Relaxed structures from a DFT study of an O vacancy in a stack of orthorhombic Hf0.5Zr0.5O2 between W(001) electrodes with 6.0 more O per nm²

They can include metastable forms and reference structures, such as a clean host or a free molecule. Learned potentials proposed many of the starting structures, and made any amorphous part.

A periodic cell (Hf30O135W78Zr30), relaxed in r2SCAN:
273
Lattice="11.3919 0 0 0.3881 11.6729 0 0.3466 0.543 26.3883" pbc="T T T"
W 3.112 1.453 0.016
W 9.417 4.912 0.031
W 8.608 9.363 0.036
W 0.552 3.198 0.062
W 2.381 5.909 0.111
W 6.791 6.752 0.074
W 4.105 8.637 0.071
W 1.55 10.328 0.07
W 10.088 0.455 0.17
W 4.543 6.38 1.55
W 3.904 10.893 1.536
W 7.921 0.066 1.649
W 0.912 0.956 1.584
W 5.318 1.876 1.556
W 9.721 2.687 1.627
W 2.752 3.724 1.57
W 7.171 4.524 1.592
W 11.541 5.442 1.565
W 8.989 7.149 1.605
W 1.978 8.143 1.582
W 6.39 9.04 1.557
W 10.806 9.88 1.611
W 6.069 11.295 3.149
W 10.087 0.505 3.246
W 3.123 1.419 3.173
W 7.516 2.294 3.192
W 0.523 3.202 3.192
W 4.945 4.104 3.165
W 9.344 4.971 3.181
W 2.341 5.899 3.196
W 6.772 6.786 3.158
W 11.173 7.674 3.18
W 4.202 8.612 3.161
W 8.619 9.466 3.172
W 1.649 10.4 3.178
W 4.55 6.336 4.633
W 0.908 0.97 4.726
W 5.319 1.846 4.73
W 2.73 3.644 4.673
W 7.13 4.523 4.72
W 11.525 5.444 4.725
W 8.958 7.233 4.706
W 1.997 8.152 4.681
W 6.408 9.039 4.687
W 10.829 9.954 4.714
W 3.872 10.848 4.673
W 9.707 2.746 4.756
W 8.259 11.728 4.779
W 3.135 1.361 6.336
W 4.911 4.109 6.306
W 9.304 4.982 6.297
W 2.332 5.896 6.297
W 6.72 6.763 6.259
W 11.159 7.705 6.291
W 4.178 8.568 6.292
W 8.669 9.514 6.319
W 1.688 10.39 6.301
W 6.055 11.224 6.315
W 10.03 0.584 6.358
W 7.475 2.294 6.359
W 0.524 3.237 6.356
W 4.506 6.366 7.647
W 2.743 3.653 7.684
W 0.851 0.952 7.8
W 8.807 7.189 7.804
W 1.822 8.02 7.795
W 6.473 9.022 7.793
W 10.886 10.069 7.775
W 3.863 10.713 7.763
W 5.434 1.814 7.901
W 7.174 4.601 7.888
W 11.354 5.689 7.947
W 9.754 2.919 7.962
W 8.189 11.478 8.131
O 6.208 0.68 9.31
O 9.896 6.36 9.308
O 8.434 3.842 9.355
O 11.866 11.393 9.354
O 1.743 1.743 9.505
O 2.793 4.226 9.509
O 4.26 6.663 9.546
O 7.773 7.819 9.491
O 10.623 9.049 9.484
O 5.521 9.237 9.509
O 8.898 1.007 9.556
O 6.36 5.182 9.736
O 3.39 10.614 9.696
O 4.918 2.821 9.839
O 1.795 8.169 9.809
O 10.7 2.944 9.876
O 0.666 5.539 9.939
O 8.273 10.457 9.993
Zr 3.699 8.482 10.439
Zr 8.141 5.882 10.462
Zr 10.21 10.807 10.543
Zr 1.099 3.644 10.59
Zr 4.462 4.847 10.582
Zr 11.349 7.403 10.569
Zr 2.131 11.823 10.757
Zr 8.916 2.46 10.912
Zr 7.036 9.143 10.948
Zr 5.264 1.278 11.054
O 7.106 1.871 11.865
O 8.252 4.327 11.941
O 9.8 6.485 11.906
O 3.687 6.669 11.9
O 6.236 11.112 11.888
O 1.249 1.916 12.016
O 2.886 4.105 11.96
O 5.188 8.77 11.964
O 10.623 9.038 11.963
O 0.622 11.181 11.965
O 3.434 0.505 12.062
O 7.3 7.254 12.095
O 2.78 9.63 12.193
O 9.253 0.346 12.274
O 5.605 5.031 12.409
O 1.088 7.37 12.446
O 0.468 4.64 12.484
O 10.051 2.714 12.626
O 8.149 9.684 12.639
O 4.883 2.465 12.728
Hf 2.141 5.76 13.13
Hf 5.368 6.975 13.141
Hf 4.557 10.403 13.127
Hf 9.964 4.719 13.22
Hf 9.173 8.028 13.229
Hf 0.936 9.334 13.18
Hf 7.837 11.675 13.19
Hf 11.076 1.085 13.277
Hf 2.911 2.409 13.256
Hf 6.635 3.49 13.252
O 7.257 1.723 14.43
O 3.662 6.537 14.438
O 5.17 8.733 14.424
O 6.047 11.237 14.416
O 1.199 1.859 14.528
O 2.753 4.049 14.509
O 8.141 4.244 14.49
O 9.672 6.366 14.507
O 10.579 8.832 14.52
O 0.646 11.025 14.487
O 3.35 10.483 14.799
O 6.098 6.114 14.918
O 7.881 8.112 14.93
O 9.933 1.124 15.016
O 3.625 1.407 14.961
O 10.569 3.796 15.039
O 1.012 5.821 14.963
O 1.621 8.43 14.962
O 8.496 10.823 14.987
O 5.532 3.501 15.065
Zr 5.526 1.44 15.716
Zr 3.495 8.429 15.711
Zr 6.813 9.668 15.714
Zr 8.861 2.69 15.764
Zr 1.047 3.784 15.789
Zr 4.379 5.011 15.775
Zr 7.939 6.131 15.782
Zr 11.353 7.301 15.829
Zr 10.348 10.789 15.787
Zr 2.349 11.973 15.784
O 7.32 1.935 17.017
O 8.238 4.459 17.042
O 3.753 6.794 17.03
O 5.265 8.97 17.012
O 6.18 11.436 16.992
O 1.309 2.129 17.104
O 2.856 4.29 17.087
O 9.754 6.676 17.075
O 10.691 9.153 17.07
O 0.778 11.321 17.071
O 11.763 4.868 17.44
O 2.802 9.523 17.352
O 3.129 0.379 17.477
O 4.856 2.434 17.466
O 5.584 5.1 17.498
O 7.304 7.154 17.543
O 8.025 9.725 17.452
O 9.741 11.808 17.534
O 10.022 2.742 17.55
O 1.144 7.478 17.644
Hf 6.586 3.487 18.248
Hf 0.943 9.555 18.211
Hf 2.992 2.401 18.316
Hf 9.905 4.761 18.3
Hf 2.116 5.807 18.347
Hf 5.402 7.088 18.313
Hf 9.037 8.192 18.346
Hf 4.549 10.472 18.276
Hf 7.847 11.729 18.28
Hf 11.029 1.188 18.389
O 6.086 11.136 19.524
O 7.158 1.712 19.585
O 8.068 4.191 19.575
O 9.517 6.36 19.613
O 5.122 8.74 19.585
O 10.779 8.732 19.613
O 11.915 11.014 19.603
O 1.185 1.801 19.694
O 2.615 4.002 19.673
O 3.556 6.562 19.655
O 3.039 10.263 19.83
O 3.669 1.254 19.882
O 5.314 3.505 19.866
O 0.806 5.777 19.912
O 8.603 10.709 19.937
O 10.574 3.762 19.98
O 6.018 6.127 20.031
O 7.872 8.182 20.041
O 9.86 1.167 20.1
Zr 5.459 1.47 20.795
Zr 8.839 2.745 20.876
Zr 4.405 4.946 20.944
Zr 7.828 6.159 20.9
Zr 11.158 7.195 20.919
Zr 6.854 9.721 20.925
Zr 2.355 11.937 20.888
Zr 0.947 3.82 20.979
Zr 3.556 8.55 21.028
Zr 10.322 10.771 21.003
O 1.655 7.674 21.571
O 6.398 11.582 21.991
O 8.282 4.543 22.132
O 5.189 9.255 22.146
O 0.748 11.418 22.134
O 9.619 6.748 22.179
O 3.427 0.551 22.313
O 7.353 2.13 22.258
O 1.436 2.179 22.322
O 4.874 2.809 22.257
O 2.762 4.516 22.283
O 3.924 6.912 22.289
O 10.853 9.103 22.32
O 10.38 3.034 22.419
O 11.739 5.396 22.442
O 5.786 5.213 22.478
O 7.259 7.477 22.527
O 2.734 9.822 22.477
O 8.306 9.943 22.482
O 9.78 12.083 22.584
Hf 2.084 6.351 23.139
Hf 11.068 1.317 23.318
Hf 3.212 2.517 23.367
Hf 9.897 4.899 23.392
Hf 7.845 11.934 23.369
Hf 6.581 3.622 23.53
Hf 5.565 7.117 23.493
Hf 9.099 8.307 23.489
Hf 4.459 10.723 23.589
Hf 1.037 9.734 23.654
O 1.144 7.793 24.388
O 6.173 11.157 24.511
O 8.347 3.958 24.62
O 3.656 1.045 24.712
O 4.797 3.66 24.675
O 3.322 6.121 24.725
O 9.505 6.463 24.695
O 5.045 8.651 24.682
O 0.876 11.534 24.713
O 6.891 1.791 24.825
O 9.968 1.775 24.913
O 10.4 9.207 24.911
O 2.025 3.005 24.992
O 11.089 4.494 25.043
O 6.319 6.009 25.01
O 3.059 10.129 24.987
O 7.857 8.533 25.069
O 8.562 11.217 25.12
W 7.843 2.987 26.318
W 5.371 4.585 26.343
W 11.58 8.326 26.337
W 6.685 12.021 26.306

A periodic cell (Hf30O135W78Zr30, net moment 1 μB), relaxed in r2SCAN:
273
Lattice="11.3919 0 0 0.3881 11.6729 0 0.3466 0.543 26.3883" pbc="T T T"
W 9.315 4.994 0.017
W 2.319 6.028 0.016
W 8.52 9.491 0.036
W 9.979 0.461 0.142
W 3 1.564 0.103
W 0.467 3.245 0.072
W 6.724 6.902 0.055
W 4.108 8.781 0.055
W 7.07 4.613 1.542
W 7.761 0.126 1.588
W 0.771 0.985 1.578
W 5.213 2.027 1.564
W 9.601 2.743 1.594
W 2.654 3.811 1.553
W 11.455 5.492 1.564
W 4.478 6.504 1.552
W 8.927 7.252 1.574
W 1.944 8.255 1.571
W 6.32 9.183 1.552
W 10.714 9.922 1.584
W 3.778 11 1.583
W 4.858 4.21 3.144
W 6.703 6.88 3.142
W 9.971 0.563 3.215
W 3.014 1.52 3.188
W 7.416 2.378 3.178
W 0.429 3.264 3.186
W 9.256 5.048 3.163
W 2.271 5.992 3.16
W 11.1 7.751 3.165
W 4.131 8.708 3.163
W 8.537 9.557 3.167
W 1.552 10.474 3.174
W 5.966 11.399 3.161
W 4.482 6.433 4.628
W 0.806 1.045 4.721
W 5.228 1.943 4.729
W 9.617 2.818 4.729
W 2.643 3.738 4.653
W 7.05 4.61 4.695
W 11.447 5.517 4.704
W 8.885 7.314 4.687
W 1.917 8.23 4.671
W 6.329 9.124 4.68
W 10.743 10.023 4.705
W 3.778 10.937 4.678
W 7.777 0.131 4.761
W 9.945 0.653 6.343
W 3.046 1.457 6.33
W 7.397 2.366 6.348
W 0.451 3.318 6.347
W 4.843 4.196 6.295
W 9.227 5.053 6.282
W 2.265 5.981 6.269
W 6.655 6.849 6.256
W 11.078 7.771 6.267
W 4.104 8.665 6.295
W 8.589 9.578 6.31
W 1.603 10.469 6.29
W 5.968 11.303 6.315
W 4.442 6.451 7.634
W 2.681 3.749 7.655
W 3.766 10.827 7.744
W 0.766 1.008 7.804
W 8.751 7.24 7.811
W 1.73 8.069 7.797
W 6.402 9.111 7.774
W 10.823 10.127 7.767
W 5.383 1.875 7.914
W 9.687 2.981 7.933
W 7.113 4.651 7.884
W 11.318 5.747 7.929
W 8.145 11.524 8.127
O 6.173 0.719 9.303
O 8.39 3.864 9.344
O 9.874 6.379 9.282
O 11.809 11.43 9.342
O 1.686 1.757 9.51
O 2.762 4.235 9.506
O 4.235 6.688 9.544
O 10.602 9.069 9.456
O 5.522 9.248 9.514
O 8.855 1.008 9.577
O 7.796 7.807 9.562
O 6.331 5.208 9.749
O 3.37 10.618 9.691
O 10.663 2.981 9.85
O 1.774 8.196 9.81
O 4.889 2.838 9.865
O 0.635 5.547 9.922
O 8.226 10.465 9.979
Zr 3.687 8.501 10.434
Zr 8.132 5.878 10.46
Zr 10.168 10.812 10.538
Zr 1.073 3.652 10.585
Zr 4.438 4.861 10.577
Zr 11.33 7.409 10.553
Zr 2.111 11.837 10.745
Zr 8.902 2.47 10.906
Zr 7.027 9.137 10.961
Zr 5.255 1.281 11.067
O 7.099 1.873 11.872
O 8.243 4.322 11.945
O 9.793 6.472 11.888
O 3.677 6.663 11.903
O 10.61 9.027 11.938
O 6.226 11.115 11.906
O 0.61 11.17 11.94
O 1.24 1.916 12.017
O 2.878 4.097 11.964
O 5.179 8.763 11.962
O 3.419 0.501 12.063
O 7.294 7.245 12.131
O 2.784 9.626 12.208
O 9.249 0.339 12.284
O 5.589 5.017 12.413
O 1.076 7.357 12.443
O 0.465 4.638 12.475
O 10.051 2.707 12.617
O 8.149 9.683 12.64
O 4.88 2.451 12.753
Hf 2.14 5.754 13.135
Hf 5.363 6.963 13.144
Hf 4.557 10.396 13.14
Hf 9.965 4.706 13.211
Hf 9.163 8.014 13.21
Hf 0.931 9.326 13.158
Hf 7.839 11.67 13.205
Hf 11.082 1.073 13.27
Hf 2.907 2.403 13.261
Hf 6.627 3.486 13.26
O 7.265 1.715 14.435
O 3.662 6.529 14.45
O 5.176 8.719 14.42
O 6.055 11.226 14.429
O 1.209 1.85 14.531
O 2.762 4.039 14.52
O 8.153 4.232 14.487
O 9.682 6.359 14.483
O 10.583 8.838 14.486
O 0.673 11.017 14.455
O 3.384 10.468 14.847
O 6.103 6.094 14.921
O 7.9 8.091 14.937
O 9.953 1.105 15.016
O 3.641 1.406 14.982
O 10.581 3.793 15.042
O 1.018 5.795 14.972
O 1.633 8.432 14.953
O 8.511 10.813 15.001
O 5.545 3.483 15.091
Zr 5.542 1.424 15.733
Zr 3.505 8.411 15.724
Zr 6.827 9.648 15.712
Zr 8.878 2.669 15.757
Zr 1.057 3.772 15.806
Zr 4.387 4.995 15.784
Zr 7.954 6.098 15.766
Zr 11.343 7.298 15.781
Zr 10.391 10.754 15.772
Zr 2.375 11.972 15.796
O 7.349 1.903 17.013
O 8.242 4.422 17.037
O 9.776 6.609 17.047
O 3.764 6.767 17.043
O 5.302 8.928 17.001
O 10.692 9.095 17.039
O 0.817 11.265 17.023
O 6.196 11.409 17.001
O 1.35 2.097 17.094
O 2.884 4.259 17.106
O 2.86 9.461 17.436
O 4.899 2.393 17.523
O 10.057 2.708 17.535
O 0.418 4.802 17.513
O 5.588 5.061 17.517
O 7.329 7.106 17.53
O 8.028 9.694 17.469
O 9.789 11.758 17.533
O 3.529 12.033 17.545
O 1.13 7.401 17.562
Hf 0.979 9.433 18.219
Hf 11.114 1.147 18.317
Hf 6.626 3.464 18.26
Hf 9.916 4.726 18.293
Hf 5.434 7.063 18.308
Hf 9.051 8.136 18.31
Hf 4.593 10.44 18.294
Hf 7.889 11.701 18.253
Hf 3.025 2.388 18.353
Hf 2.139 5.801 18.35
O 0.654 10.994 19.538
O 6.124 11.156 19.546
O 7.25 1.685 19.56
O 8.139 4.155 19.573
O 9.57 6.344 19.594
O 5.129 8.699 19.567
O 10.717 8.759 19.568
O 1.239 1.805 19.657
O 2.675 4.003 19.699
O 3.61 6.518 19.661
O 5.43 3.475 19.947
O 9.968 1.138 20.037
O 3.724 1.355 20.027
O 10.637 3.777 19.991
O 0.934 5.828 20.016
O 6.079 6.102 20.02
O 7.9 8.143 20.04
O 3.308 10.387 19.992
O 8.602 10.717 19.954
Zr 5.596 1.421 20.801
Zr 10.408 10.755 20.848
Zr 8.932 2.677 20.852
Zr 4.432 4.932 20.922
Zr 7.879 6.114 20.902
Zr 11.213 7.25 20.89
Zr 3.452 8.452 20.945
Zr 6.878 9.68 20.89
Zr 2.428 11.977 20.878
Zr 0.988 3.788 21.012
O 1.504 7.649 22.034
O 8.294 4.455 22.141
O 5.295 9.033 22.124
O 0.851 11.23 22.056
O 6.269 11.491 22.106
O 7.424 1.979 22.202
O 9.742 6.661 22.175
O 3.872 6.804 22.241
O 10.765 9.109 22.178
O 1.455 2.109 22.301
O 2.887 4.363 22.347
O 4.98 2.641 22.364
O 10.393 2.945 22.399
O 5.822 5.172 22.455
O 8.203 9.873 22.509
O 9.841 12.016 22.469
O 11.842 5.188 22.553
O 7.349 7.339 22.563
O 2.898 9.597 22.59
O 3.684 12.131 22.564
Hf 11.14 1.168 23.229
Hf 2.177 6.144 23.278
Hf 3.275 2.408 23.403
Hf 6.668 3.538 23.405
Hf 9.929 4.825 23.392
Hf 5.546 7.108 23.417
Hf 7.93 11.823 23.421
Hf 9.118 8.259 23.464
Hf 1.021 9.532 23.461
Hf 4.648 10.526 23.451
O 0.953 11.315 24.545
O 9.338 6.396 24.649
O 6.297 11.047 24.605
O 5.097 3.799 24.693
O 8.305 3.892 24.675
O 5.034 8.648 24.665
O 10.751 8.835 24.656
O 3.628 6 24.778
O 1.516 7.492 24.801
O 4.128 1.284 24.916
O 6.977 1.7 24.856
O 10.286 1.829 24.867
O 9.12 11.089 24.875
O 2.08 2.977 25.005
O 6.335 6.2 25.038
O 11.051 4.563 25.071
O 7.948 8.655 25.083
O 3.269 10.334 25.063
W 5.195 4.847 26.295
W 6.272 12.062 26.307
W 7.768 2.926 26.379
W 11.593 8.309 26.376
W 1.882 10.897 26.377

A periodic cell (Hf30O135W78Zr30), relaxed in r2SCAN:
273
Lattice="11.3919 0 0 0.3881 11.6729 0 0.3466 0.543 26.3883" pbc="T T T"
W 3.161 1.46 0.009
W 9.471 4.936 0.037
W 8.646 9.367 0.038
W 10.135 0.426 0.142
W 0.584 3.208 0.068
W 2.434 5.937 0.129
W 6.871 6.735 0.079
W 1.584 10.332 0.051
W 4.238 8.582 0.154
W 5.391 1.871 1.528
W 3.951 10.868 1.513
W 0.967 0.965 1.581
W 9.785 2.699 1.635
W 2.82 3.728 1.566
W 7.236 4.492 1.567
W 0.218 5.451 1.558
W 4.613 6.377 1.57
W 9.055 7.156 1.612
W 2.051 8.169 1.558
W 6.449 9.02 1.584
W 10.859 9.863 1.615
W 8.354 11.699 1.653
W 6.118 11.287 3.15
W 10.142 0.496 3.227
W 3.182 1.41 3.161
W 7.575 2.278 3.18
W 0.579 3.2 3.198
W 5.011 4.088 3.164
W 9.402 4.96 3.179
W 2.398 5.9 3.203
W 6.84 6.768 3.165
W 11.232 7.672 3.181
W 4.26 8.606 3.195
W 8.676 9.458 3.182
W 1.702 10.396 3.177
W 4.612 6.323 4.637
W 0.96 0.965 4.723
W 5.374 1.839 4.719
W 2.786 3.633 4.665
W 7.189 4.509 4.712
W 11.58 5.438 4.722
W 9.017 7.227 4.713
W 2.05 8.149 4.678
W 6.466 9.032 4.698
W 10.883 9.951 4.717
W 3.922 10.844 4.675
W 9.762 2.736 4.754
W 8.312 11.72 4.777
W 3.184 1.357 6.332
W 4.965 4.097 6.302
W 9.355 4.97 6.296
W 2.385 5.89 6.301
W 6.774 6.754 6.26
W 11.215 7.691 6.298
W 4.229 8.561 6.305
W 8.723 9.506 6.321
W 1.737 10.385 6.306
W 6.107 11.219 6.316
W 10.085 0.576 6.352
W 7.526 2.284 6.354
W 0.575 3.23 6.362
W 2.797 3.656 7.674
W 4.558 6.355 7.651
W 0.902 0.952 7.81
W 8.855 7.18 7.808
W 1.877 8.026 7.787
W 6.526 9.007 7.801
W 10.934 10.07 7.785
W 3.91 10.703 7.769
W 5.475 1.81 7.894
W 7.217 4.595 7.881
W 11.394 5.663 7.941
W 9.79 2.904 7.962
W 8.232 11.467 8.133
O 6.239 0.673 9.306
O 9.925 6.341 9.316
O 8.463 3.832 9.354
O 0.5 11.369 9.362
O 1.77 1.711 9.521
O 2.819 4.194 9.512
O 4.276 6.652 9.544
O 7.798 7.815 9.481
O 10.646 9.035 9.485
O 5.546 9.23 9.502
O 8.927 0.994 9.561
O 6.383 5.181 9.721
O 3.417 10.607 9.696
O 4.957 2.818 9.835
O 1.814 8.159 9.802
O 10.725 2.929 9.876
O 0.704 5.531 9.93
O 8.297 10.444 9.991
Zr 3.715 8.475 10.431
Zr 8.162 5.873 10.461
Zr 1.122 3.628 10.59
Zr 4.481 4.837 10.579
Zr 11.369 7.392 10.571
Zr 10.23 10.794 10.551
Zr 2.148 11.793 10.776
Zr 8.934 2.45 10.913
Zr 7.053 9.134 10.949
Zr 5.281 1.271 11.048
O 7.121 1.865 11.864
O 8.267 4.319 11.941
O 9.815 6.477 11.908
O 3.699 6.659 11.896
O 6.255 11.104 11.88
O 1.262 1.901 12.027
O 2.901 4.094 11.964
O 5.201 8.761 11.957
O 10.636 9.028 11.965
O 0.629 11.172 11.985
O 3.453 0.496 12.059
O 7.312 7.245 12.086
O 2.784 9.63 12.17
O 9.263 0.335 12.278
O 5.621 5.021 12.4
O 1.102 7.363 12.436
O 0.476 4.629 12.474
O 10.063 2.703 12.627
O 8.161 9.674 12.64
O 4.893 2.451 12.728
Hf 2.147 5.75 13.127
Hf 5.377 6.964 13.135
Hf 4.567 10.397 13.114
Hf 9.976 4.709 13.224
Hf 9.184 8.018 13.232
Hf 0.944 9.325 13.186
Hf 7.848 11.667 13.191
Hf 11.082 1.077 13.293
Hf 2.92 2.394 13.263
Hf 6.643 3.48 13.253
O 7.258 1.715 14.431
O 3.668 6.521 14.429
O 5.174 8.725 14.415
O 6.05 11.227 14.41
O 1.203 1.841 14.545
O 2.752 4.035 14.513
O 8.144 4.234 14.491
O 9.671 6.354 14.511
O 10.584 8.817 14.523
O 0.642 11.009 14.513
O 3.341 10.478 14.759
O 6.099 6.102 14.913
O 7.881 8.105 14.925
O 1.626 8.403 14.941
O 9.93 1.118 15.025
O 3.623 1.388 14.963
O 10.572 3.78 15.038
O 1.01 5.81 14.957
O 8.497 10.814 14.989
O 5.528 3.494 15.065
Zr 5.52 1.434 15.711
Zr 3.495 8.421 15.69
Zr 6.814 9.659 15.709
Zr 8.859 2.685 15.77
Zr 1.048 3.77 15.794
Zr 4.369 5.002 15.775
Zr 7.936 6.125 15.781
Zr 11.36 7.294 15.838
Zr 10.342 10.784 15.807
Zr 2.347 11.941 15.798
O 7.306 1.936 17.016
O 8.234 4.459 17.044
O 3.746 6.796 17.021
O 5.254 8.967 17.005
O 6.171 11.431 16.988
O 1.299 2.133 17.133
O 2.844 4.29 17.094
O 9.747 6.683 17.079
O 10.703 9.157 17.073
O 0.767 11.338 17.117
O 2.776 9.566 17.264
O 11.739 4.879 17.419
O 8.022 9.726 17.449
O 3.13 0.385 17.474
O 4.835 2.427 17.465
O 5.57 5.101 17.494
O 7.285 7.152 17.533
O 9.722 11.81 17.547
O 10.012 2.744 17.561
O 1.157 7.494 17.646
Hf 6.559 3.484 18.24
Hf 0.957 9.569 18.238
Hf 2.979 2.382 18.339
Hf 9.896 4.764 18.308
Hf 2.088 5.802 18.347
Hf 5.387 7.087 18.303
Hf 9.03 8.192 18.342
Hf 4.528 10.464 18.257
Hf 7.828 11.726 18.279
Hf 11.005 1.197 18.421
O 6.054 11.131 19.524
O 7.109 1.714 19.571
O 8.022 4.196 19.573
O 9.463 6.359 19.615
O 5.075 8.744 19.578
O 10.752 8.704 19.586
O 1.141 1.777 19.746
O 2.57 3.99 19.68
O 3.518 6.547 19.654
O 2.935 10.215 19.714
O 11.857 10.999 19.667
O 3.619 1.197 19.9
O 5.258 3.502 19.852
O 0.739 5.764 19.88
O 10.53 3.751 19.994
O 5.974 6.127 20.03
O 7.823 8.192 20.025
O 8.551 10.716 19.955
O 9.8 1.174 20.11
Zr 5.418 1.477 20.781
Zr 8.78 2.751 20.863
Zr 7.777 6.177 20.895
Zr 11.112 7.192 20.909
Zr 6.796 9.708 20.921
Zr 2.284 11.829 20.91
Zr 0.916 3.811 20.977
Zr 4.362 4.948 20.953
Zr 3.49 8.537 21.006
Zr 10.248 10.791 21.046
O 1.614 7.635 21.527
O 6.255 11.579 22.026
O 8.196 4.561 22.133
O 7.26 2.114 22.21
O 4.808 2.839 22.243
O 9.559 6.754 22.179
O 5.121 9.244 22.151
O 0.659 11.496 22.239
O 3.284 0.601 22.347
O 2.715 4.529 22.277
O 3.869 6.932 22.3
O 10.791 9.114 22.284
O 2.614 9.893 22.277
O 1.297 2.266 22.418
O 10.233 3.058 22.447
O 11.681 5.401 22.436
O 5.726 5.255 22.5
O 7.2 7.514 22.516
O 8.249 9.957 22.473
O 9.685 12.114 22.606
Hf 2.021 6.375 23.138
Hf 3.129 2.533 23.343
Hf 10.916 1.396 23.385
Hf 9.836 4.924 23.393
Hf 7.753 11.92 23.376
Hf 6.548 3.624 23.462
Hf 5.507 7.177 23.505
Hf 9.07 8.323 23.472
Hf 4.409 10.757 23.559
Hf 0.953 9.849 23.712
O 1.129 7.87 24.33
O 6.12 11.118 24.534
O 8.249 3.999 24.6
O 3.748 1.123 24.69
O 4.876 3.714 24.712
O 3.265 6.134 24.721
O 9.513 6.487 24.705
O 4.812 8.737 24.662
O 2.74 10.414 24.683
O 6.908 1.765 24.812
O 10.398 9.233 24.887
O 11.955 11.696 24.89
O 9.724 1.873 24.998
O 2.066 3.031 25.016
O 11.077 4.482 25.03
O 6.29 6.105 25.033
O 7.825 8.527 25.053
O 8.508 11.18 25.107
W 8.043 2.886 26.279
W 11.615 8.348 26.315
W 6.707 11.99 26.307
W 5.382 4.612 26.381
